Relaxed surfaces of AlSbBe2Te2 (Pmmm)

Miller indices refer to the conventional cell with roughly a = 7.2 Å, b = 7.1 Å, c = 7.1 Å. A slab's termination, or an adsorbate's site, needn't be the most stable one. Unless it was free, the lattice is the bulk crystal's, which may come from another functional.

A (011) slab (6 Al, 12 Be, 6 Sb and 12 Te atoms), relaxed in r2SCAN+rVV10:
36
Lattice="7.1425 0 0 0 10.2058 0 0 0 27.2692" pbc="T T F"
Sb 3.571 1.072 6.905
Te 0 4.156 7.107
Be 3.571 9.168 7.943
Be 0 6.324 8.025
Al 1.911 2.595 8.343
Al 5.232 2.595 8.343
Te 1.778 7.75 8.826
Te 5.365 7.75 8.826
Te 0 1.341 9.833
Sb 3.571 3.98 9.835
Be 3.571 6.426 9.95
Be 0 9.072 9.908
Be 3.571 3.82 12.327
Be 0 1.492 12.411
Sb 3.571 6.262 12.363
Te 0 9.187 12.361
Te 1.77 2.684 13.635
Te 5.372 2.684 13.635
Al 1.902 7.787 13.635
Al 5.241 7.787 13.635
Be 3.571 1.547 14.942
Be 0 3.875 14.858
Te 0 6.387 14.909
Sb 3.571 9.311 14.906
Be 3.571 9.148 17.32
Sb 3.571 1.388 17.435
Te 0 4.027 17.436
Be 0 6.502 17.361
Te 1.778 7.824 18.443
Te 5.365 7.824 18.443
Al 1.911 2.773 18.927
Al 5.232 2.773 18.927
Be 0 9.249 19.245
Be 3.571 6.405 19.327
Te 0 1.212 20.162
Sb 3.571 4.295 20.364

A (111) slab (6 Al, 12 Be, 6 Sb and 12 Te atoms), relaxed in r2SCAN+rVV10:
36
Lattice="10.1091 0 0 -5.0465 8.8616 0 0 0 24.8496" pbc="T T F"
Sb 7.565 0.325 6.922
Te 6.327 6.392 7.199
Te 1.44 1.897 7.323
Al 3.857 7.087 7.654
Be -0.875 1.762 7.839
Be -3.01 8.557 7.84
Al 1.398 8.113 9.068
Be 1.372 3.455 9.266
Be -2.621 5.624 9.317
Te -1.156 3.561 9.446
Sb 2.483 5.737 9.382
Te -1.331 7.807 9.378
Sb 2.63 2.952 11.285
Te 6.441 0.653 11.374
Be 7.589 2.892 11.403
Te 6.306 4.996 11.372
Be 3.803 5.105 11.407
Al 3.756 0.606 11.496
Al 1.322 2.064 13.354
Be 6.338 6.427 13.443
Be 2.552 8.64 13.446
Te 8.747 2.018 13.476
Te 3.835 6.536 13.478
Sb -2.598 8.58 13.565
Te 1.188 7.971 15.403
Te 1.363 3.725 15.472
Sb -2.451 5.795 15.468
Be 2.653 5.908 15.533
Be -1.34 8.078 15.584
Al -1.366 3.419 15.781
Be 5.954 0.909 17.011
Be 3.042 2.976 17.009
Al 6.284 4.445 17.196
Te 3.639 0.774 17.526
Te 3.814 5.14 17.651
Sb 7.623 2.345 17.928

A (101) slab (6 Al, 12 Be, 6 Sb and 12 Te atoms), relaxed in r2SCAN+rVV10:
36
Lattice="7.2788 0 0 0 10.1091 0 0 0 26.9711" pbc="T T F"
Te 3.639 6.425 6.973
Te 0 8.938 7.124
Be 0 1.077 7.743
Al 3.639 3.99 7.703
Be 1.734 7.592 8.312
Be 5.545 7.592 8.312
Sb 1.677 2.583 8.603
Sb 5.602 2.583 8.603
Te 0 6.359 9.627
Te 3.639 8.742 9.553
Al 3.639 1.295 9.722
Be 0 3.896 9.824
Be 0 6.333 12.174
Te 0 3.834 12.289
Al 3.639 8.731 12.251
Te 3.639 1.298 12.372
Be 1.734 2.547 13.486
Be 5.544 2.547 13.486
Sb 1.651 7.602 13.486
Sb 5.627 7.602 13.486
Te 3.639 3.796 14.599
Te 0 1.26 14.682
Al 3.639 6.473 14.72
Be 0 8.87 14.797
Be 0 1.198 17.147
Al 3.639 3.8 17.249
Te 0 8.845 17.344
Te 3.639 6.462 17.418
Sb 1.677 2.512 18.368
Sb 5.602 2.512 18.368
Be 1.734 7.612 18.659
Be 5.545 7.612 18.659
Be 0 4.018 19.228
Al 3.639 1.104 19.268
Te 0 6.266 19.847
Te 3.639 8.779 19.998
